Relaxed structures from a DFT study of a Si dangling bond (backed by three Si, a centre of the Pb family) near the interface of SiO2 on Si(111)

They can include metastable forms and reference structures, such as a clean host or a free molecule. Learned potentials proposed many of the starting structures, and made any amorphous part.

A periodic cell (H12O170Si364), relaxed in HSE06:
546
Lattice="11.5491 13.3358 0 -11.5491 13.3358 0 -0.2515 0.7446 30.4363" pbc="T T T"
Si -2.006 3.619 0.561
Si -2.006 16.955 0.561
Si -0.107 0.282 0.702
Si 0.025 6.902 0.738
Si 3.754 6.932 0.74
Si -5.949 10.336 0.695
Si -1.966 10.26 0.68
Si 1.848 10.279 0.737
Si 5.6 10.336 0.695
Si -3.942 13.544 0.659
Si 7.607 13.544 0.659
Si -0.107 13.618 0.702
Si 0.025 20.238 0.738
Si 3.754 20.268 0.74
Si -1.966 23.596 0.68
Si 1.848 23.615 0.737
Si 1.956 3.455 0.755
Si -7.772 13.73 0.798
Si 3.778 13.73 0.798
Si 1.956 16.791 0.755
Si -5.874 16.936 0.838
Si 5.675 16.936 0.838
Si -3.932 6.856 0.857
Si -3.932 20.192 0.857
Si -0.089 2.507 1.448
Si -3.962 9.171 1.357
Si 7.587 9.171 1.357
Si -9.698 12.522 1.45
Si 1.851 12.522 1.45
Si -3.899 15.802 1.407
Si -0.089 15.843 1.448
Si 7.65 15.802 1.407
Si 1.896 5.723 1.489
Si -1.938 5.803 1.486
Si -0.059 9.139 1.497
Si -7.798 9.153 1.526
Si 3.751 9.153 1.526
Si -5.876 12.525 1.512
Si -2.008 12.475 1.478
Si 5.673 12.525 1.512
Si 9.541 12.475 1.478
Si -1.938 19.139 1.486
Si 1.896 19.058 1.489
Si -0.059 22.474 1.497
Si -5.887 19.155 1.588
Si 5.662 19.155 1.588
Si -7.728 15.84 1.767
Si 3.821 15.84 1.767
Si -0.079 2.494 3.824
Si -1.964 5.801 3.841
Si -0.074 9.141 3.846
Si -3.935 9.159 3.757
Si 7.614 9.159 3.757
Si -9.703 12.499 3.821
Si -2.003 12.481 3.833
Si 1.846 12.499 3.821
Si 9.546 12.481 3.833
Si -3.903 15.808 3.794
Si -0.079 15.829 3.824
Si 7.646 15.808 3.794
Si -1.964 19.136 3.841
Si -0.074 22.477 3.846
Si 1.871 5.776 3.852
Si -7.776 9.151 3.87
Si 3.773 9.151 3.87
Si -5.86 12.497 3.864
Si 5.689 12.498 3.864
Si 1.871 19.111 3.852
Si -5.866 19.158 3.917
Si 5.683 19.158 3.917
Si -7.759 15.824 4.053
Si 3.79 15.824 4.053
Si -3.908 4.698 4.602
Si -0.059 4.696 4.65
Si -2.015 8.041 4.595
Si 1.85 8.016 4.615
Si -5.837 8.06 4.635
Si 5.712 8.06 4.635
Si -7.788 11.383 4.637
Si -3.928 11.364 4.606
Si -0.073 11.374 4.611
Si 3.761 11.383 4.637
Si 7.621 11.364 4.606
Si -1.993 14.704 4.616
Si 9.556 14.704 4.616
Si -3.908 18.034 4.602
Si -0.059 18.031 4.65
Si -2.015 21.376 4.595
Si 1.85 21.351 4.615
Si -0.073 24.709 4.611
Si 3.778 4.722 4.731
Si -9.724 14.7 4.666
Si -5.805 14.702 4.677
Si 1.825 14.7 4.666
Si 5.744 14.702 4.677
Si 3.778 18.058 4.731
Si -3.91 4.707 6.961
Si -0.065 4.703 6.997
Si -2.007 8.039 6.967
Si 1.852 8.027 6.968
Si -5.838 8.054 6.99
Si 5.711 8.054 6.99
Si -7.781 11.377 6.996
Si -3.921 11.362 6.967
Si -0.078 11.372 6.968
Si 3.768 11.377 6.996
Si 7.628 11.362 6.967
Si -9.718 14.696 7.02
Si -5.822 14.697 7.019
Si -1.997 14.704 6.976
Si 1.831 14.696 7.02
Si 5.727 14.697 7.019
Si 9.552 14.704 6.976
Si -3.91 18.042 6.961
Si -0.065 18.038 6.997
Si -2.007 21.375 6.967
Si 1.852 21.363 6.968
Si -0.078 24.708 6.968
Si 3.779 4.714 7.055
Si 3.779 18.05 7.055
Si -0.093 0.246 7.789
Si -1.996 3.594 7.754
Si 1.849 3.589 7.791
Si -3.923 6.927 7.771
Si -0.073 6.933 7.758
Si 3.783 6.944 7.778
Si 1.837 10.25 7.75
Si -5.846 10.273 7.774
Si -1.996 10.26 7.765
Si 5.703 10.273 7.774
Si -7.77 13.599 7.787
Si -3.906 13.576 7.774
Si -0.093 13.581 7.789
Si 3.779 13.599 7.787
Si 7.643 13.576 7.774
Si -5.823 16.931 7.765
Si -1.996 16.93 7.754
Si 1.849 16.925 7.791
Si 5.726 16.931 7.765
Si -3.923 20.263 7.771
Si -0.073 20.269 7.758
Si 3.783 20.28 7.778
Si -1.996 23.595 7.765
Si 1.838 23.585 7.75
Si -1.997 3.6 10.101
Si 1.851 3.593 10.136
Si -3.925 6.932 10.136
Si -0.062 6.934 10.117
Si 3.782 6.933 10.122
Si 1.83 10.242 10.104
Si -5.845 10.27 10.13
Si -1.994 10.264 10.13
Si 5.704 10.27 10.13
Si -3.917 13.576 10.123
Si -0.098 13.58 10.145
Si 7.632 13.576 10.123
Si 11.451 13.58 10.145
Si -5.817 16.931 10.107
Si -1.997 16.936 10.101
Si 1.851 16.928 10.136
Si 5.732 16.931 10.107
Si -3.925 20.267 10.136
Si -0.062 20.27 10.117
Si 3.782 20.268 10.122
Si -1.994 23.6 10.13
Si 1.83 23.578 10.104
Si -7.772 13.6 10.152
Si 3.777 13.6 10.152
Si -0.088 2.482 10.886
Si -1.984 5.827 10.884
Si 1.864 5.817 10.91
Si -0.087 9.141 10.944
Si -7.782 9.157 10.877
Si -3.915 9.162 10.915
Si 3.767 9.157 10.877
Si -9.71 12.458 10.883
Si -5.841 12.484 10.934
Si 1.839 12.458 10.883
Si 5.708 12.484 10.934
Si -7.746 15.849 10.889
Si -3.901 15.8 10.886
Si -0.088 15.817 10.886
Si 3.803 15.849 10.889
Si 7.648 15.8 10.886
Si -5.854 19.141 10.91
Si 5.695 19.141 10.91
Si -1.984 19.163 10.884
Si 1.864 19.153 10.91
Si -3.915 22.498 10.915
Si -0.087 22.476 10.944
Si -2.02 12.475 10.961
Si 9.529 12.475 10.961
Si -0.083 2.485 13.226
Si -1.968 5.831 13.23
Si 3.76 9.153 13.215
Si -9.72 12.442 13.226
Si 1.829 12.442 13.226
Si -3.887 15.796 13.232
Si -0.083 15.82 13.226
Si 7.662 15.796 13.232
Si -7.732 15.877 13.234
Si 3.817 15.877 13.234
Si -1.968 19.167 13.23
Si 3.76 22.489 13.215
Si 1.876 5.815 13.27
Si -0.102 9.131 13.32
Si -3.912 9.166 13.275
Si -5.845 12.487 13.297
Si -2.047 12.484 13.333
Si 5.704 12.487 13.297
Si 9.502 12.484 13.333
Si -5.862 19.13 13.267
Si 5.687 19.13 13.267
Si 1.876 19.151 13.27
Si -3.912 22.502 13.275
Si -0.102 22.467 13.32
Si -9.662 14.706 13.834
Si 1.887 14.706 13.834
Si -3.885 4.694 13.929
Si -5.855 8.043 13.941
Si 5.694 8.043 13.941
Si -3.885 18.03 13.929
Si -0.054 4.702 14.018
Si 1.866 8.034 14.047
Si -7.783 11.357 14.02
Si 3.767 11.357 14.02
Si -5.831 14.739 14.021
Si 5.718 14.739 14.021
Si -0.054 18.037 14.018
Si 1.866 21.37 14.047
Si -2.038 8.012 14.13
Si -0.119 11.37 14.065
Si -1.976 14.721 14.111
Si 9.573 14.721 14.111
Si -2.038 21.348 14.13
Si -0.119 24.706 14.065
Si -3.961 11.354 14.181
Si 7.588 11.354 14.181
Si -7.78 18.064 14.179
Si 3.769 18.064 14.179
Si -9.622 14.682 16.115
Si 1.927 14.682 16.115
Si -3.86 17.995 16.242
Si 7.689 17.995 16.242
Si -5.86 8.041 16.256
Si 5.689 8.041 16.256
Si -0.022 4.712 16.364
Si 1.876 8.037 16.4
Si -7.816 11.344 16.365
Si 3.733 11.344 16.365
Si -0.18 11.363 16.422
Si -5.835 14.749 16.363
Si 5.714 14.749 16.363
Si -0.022 18.047 16.364
Si 1.876 21.373 16.4
Si -0.18 24.699 16.422
Si -2.076 7.948 16.525
Si -1.945 14.744 16.501
Si 9.604 14.744 16.501
Si -2.076 21.283 16.525
Si -4.008 11.333 16.599
Si 7.542 11.333 16.599
Si -7.78 18.072 16.623
Si 3.769 18.072 16.623
Si -7.752 13.585 17.021
Si 3.797 13.585 17.021
Si 1.816 3.451 17.144
Si -4.102 6.79 17.149
Si 1.762 10.275 17.089
Si -11.479 13.624 17.055
Si 0.07 13.624 17.055
Si 1.816 16.787 17.144
Si -4.102 20.126 17.149
Si 1.762 23.611 17.089
Si -1.934 3.68 17.229
Si -0.041 6.926 17.165
Si -3.938 13.643 17.165
Si 7.611 13.643 17.165
Si -5.751 16.981 17.151
Si -1.934 17.016 17.229
Si 5.798 16.981 17.151
Si -0.041 20.262 17.165
Si 3.851 7.055 17.3
Si -5.995 10.155 17.266
Si -2.065 10.168 17.303
Si 5.554 10.155 17.266
Si 3.851 20.391 17.3
Si -2.065 23.504 17.303
H -7.808 13.621 18.5
H 3.741 13.621 18.5
O -10.999 13.796 18.633
O 0.55 13.796 18.633
O 1.527 2.995 18.721
O -4.641 6.47 18.699
O 1.647 10.306 18.72
O 1.527 16.331 18.721
O -4.641 19.806 18.699
O 1.647 23.641 18.72
O -4.116 13.86 18.789
O 7.433 13.86 18.789
O -5.414 17.219 18.757
O 6.135 17.219 18.757
O -1.82 3.914 18.866
O 4.137 7.449 18.902
O -6.304 9.851 18.878
O 5.245 9.851 18.878
O -1.82 17.25 18.866
O 4.137 20.785 18.902
O -2.014 9.965 18.95
O -2.014 23.3 18.95
Si 0.172 6.823 19.495
Si -10.347 14.969 19.539
Si 1.202 14.969 19.539
Si 0.173 20.158 19.495
Si -4.989 18.514 19.643
Si 6.56 18.514 19.643
Si -7.007 8.731 19.847
Si 4.542 8.731 19.847
H 1.216 5.842 19.869
H 1.216 19.178 19.869
O -1.286 6.271 20.038
O -1.286 19.607 20.038
O 0.61 8.284 20.102
Si 1.618 9.562 20.143
O -3.574 11.683 20.106
O 7.975 11.683 20.106
O 0.61 21.62 20.102
Si 1.618 22.898 20.143
Si -2.025 4.825 20.201
Si -3.519 13.289 20.159
Si 8.03 13.289 20.159
Si -2.025 18.161 20.201
O -2.007 13.796 20.345
O 9.542 13.796 20.345
O -9.003 14.436 20.259
O 2.546 14.436 20.259
Si -2.649 10.389 20.374
Si -2.649 23.724 20.374
O -3.617 4.916 20.451
O 3.145 9.197 20.514
O -3.617 18.252 20.451
O 3.146 22.533 20.514
O 0.134 1.903 20.713
O 0.134 15.238 20.713
O -6.233 18.713 20.672
O 5.316 18.713 20.672
O -3.562 9.246 21.049
O -3.562 22.582 21.049
O -6.014 8.497 21.127
O 5.535 8.497 21.127
O 1.117 10.646 21.219
O 1.117 23.982 21.219
O -1.493 10.72 21.428
O -4.349 13.825 21.399
O 7.2 13.825 21.399
Si -0.904 14.23 21.432
Si 10.645 14.23 21.432
O -1.493 24.055 21.428
O -1.419 4.155 21.519
O -6.785 14.728 21.548
O 4.765 14.728 21.548
O -1.419 17.491 21.519
Si -8.381 14.802 21.694
Si 3.168 14.802 21.694
O -0.151 12.899 21.936
O -0.151 26.234 21.936
Si -4.834 9.157 22.046
Si 6.715 9.157 22.046
Si -0.116 11.288 22.017
Si -0.116 24.624 22.017
O -8.834 16.297 22.131
O 2.716 16.297 22.131
Si -6.357 18.844 22.281
Si 5.192 18.844 22.281
Si -5.519 14.217 22.394
Si 6.03 14.217 22.394
O 1.394 6.825 22.592
O -5.239 10.616 22.614
O 6.311 10.616 22.614
O -1.522 15.115 22.645
O 10.027 15.115 22.645
O 1.395 20.161 22.592
O -4.91 6.086 22.68
O -4.91 19.422 22.68
O 3.945 6.439 22.764
O -8.904 13.778 22.841
O 2.645 13.778 22.841
O 3.945 19.775 22.764
Si -1.117 3.344 22.866
Si -1.117 16.68 22.866
H 0.614 7.232 22.965
H 0.614 20.568 22.965
O -6.429 17.438 23.073
O 5.12 17.438 23.073
O 0.423 3.44 23.241
O 0.423 16.775 23.241
O -5.962 12.972 23.289
O 5.587 12.972 23.289
O -4.433 8.394 23.438
O -4.957 15.338 23.392
O 6.593 15.338 23.392
O -4.433 21.73 23.438
Si 1.986 3.389 23.518
O 0.013 10.835 23.547
Si 1.986 16.725 23.518
O 0.013 24.17 23.547
Si 2.555 6.341 23.613
Si 2.555 19.677 23.613
Si -5.507 11.563 23.889
Si 6.042 11.563 23.889
Si -4.517 6.887 24.009
Si -4.517 20.222 24.009
O -1.861 4.007 24.12
O 2.448 4.807 24.069
O -1.861 17.342 24.12
O 2.448 18.143 24.069
Si -5.56 16.611 24.151
Si 5.989 16.611 24.151
Si -9.281 14.041 24.402
Si 2.268 14.041 24.402
O -3.122 6.32 24.631
O -9.208 15.63 24.65
O 2.341 15.63 24.65
O -3.122 19.656 24.631
O -10.797 13.595 24.674
O 0.752 13.595 24.674
O -6.731 11.053 24.802
O 4.818 11.053 24.802
O -4.329 17.394 24.807
O 7.221 17.394 24.807
O -4.219 11.751 24.866
O 7.33 11.751 24.866
H -1.691 13.103 24.892
H 9.858 13.103 24.892
O 2.369 7.143 25.017
Si 0.719 10.579 24.963
O 2.298 10.877 24.954
O 2.369 20.479 25.017
Si 0.719 23.915 24.963
O 2.298 24.213 24.954
Si -2.905 4.755 25.065
Si -2.905 18.091 25.065
O -5.741 19.964 25.059
O 5.808 19.964 25.059
O 0.583 9.019 25.299
O -8.243 13.247 25.348
O 3.306 13.247 25.348
O 0.583 22.354 25.299
O -6.529 16.196 25.372
O 5.02 16.196 25.372
Si -8.004 11.664 25.583
Si 3.545 11.664 25.583
Si -0.435 13.062 25.636
Si -0.435 26.398 25.636
O 0.007 11.546 26.042
O 0.007 24.882 26.042
Si 1.468 7.933 26.098
Si 1.468 21.269 26.098
Si -4.016 11.976 26.459
Si 7.533 11.976 26.459
O -2.454 4.642 26.614
O -2.454 17.978 26.614
Si -5.814 19.612 26.642
Si 5.735 19.612 26.642
O -2.615 11.301 26.911
O 8.934 11.301 26.911
O -4.039 13.541 26.85
O 7.51 13.541 26.85
Si -6.46 16.596 26.935
Si 5.089 16.596 26.935
O 0.34 7.132 26.966
O -0.573 13.963 26.957
O 10.976 13.963 26.957
O -5.755 18.051 27.036
O 5.794 18.051 27.036
O 0.34 20.468 26.966
O -4.509 7.031 27.173
O 2.465 8.584 27.195
O -7.788 11.453 27.176
O 3.761 11.453 27.176
O -4.509 20.367 27.173
O 2.465 21.92 27.195
O 4.366 6.808 27.274
O -5.19 11.255 27.268
O 6.359 11.255 27.268
O 4.366 20.144 27.274
O -7.911 16.66 27.613
O 3.638 16.66 27.613
O -5.627 15.472 27.726
O 5.922 15.472 27.726
O -0.613 3.147 27.806
O -0.922 9.373 27.799
O -3.06 15.743 27.809
O 8.489 15.743 27.809
O -0.613 16.483 27.806
O -0.922 22.709 27.799
Si -2.125 3.704 27.894
O -9.975 15.116 27.937
O 1.574 15.116 27.937
Si -2.125 17.04 27.894
Si 3.758 8.084 28.028
O -6.67 9.235 28.033
O 4.88 9.235 28.033
Si -6.538 10.838 28.006
Si 5.011 10.838 28.006
Si -4.247 14.689 27.965
Si 7.302 14.689 27.965
Si 3.758 21.42 28.028
Si -0.023 1.659 28.052
O -2.079 7.052 28.099
Si -0.643 7.788 28.081
Si -2.239 10.273 28.098
Si -0.023 14.995 28.052
O -2.079 20.388 28.099
Si -0.643 21.124 28.081
Si -2.24 23.608 28.098
Si -3.574 7.629 28.306
O -3.478 9.238 28.26
Si -3.575 20.965 28.306
O -3.478 22.573 28.26
Si -8.855 15.975 28.715
Si 2.694 15.975 28.715
O -2.322 4.421 29.338
O -2.322 17.757 29.338
O -0.451 1.082 29.497
O 0.006 7.618 29.542
O 3.385 7.684 29.535
O -2.075 11.096 29.473
O -6.482 11.353 29.526
O 5.067 11.353 29.526
O -4.237 14.081 29.458
O 7.312 14.081 29.458
O -0.451 14.418 29.497
O 0.006 20.954 29.542
O 3.385 21.02 29.535
O -2.075 24.432 29.473
O 1.992 3.816 29.6
O -8.036 14.916 29.637
O 3.513 14.916 29.637
O 1.992 17.151 29.6
O -4.26 7.225 29.692
H 1.612 10.985 29.682
O -4.26 20.561 29.692
H 1.612 24.321 29.682
H -6.285 17.695 29.794
H 5.264 17.695 29.794
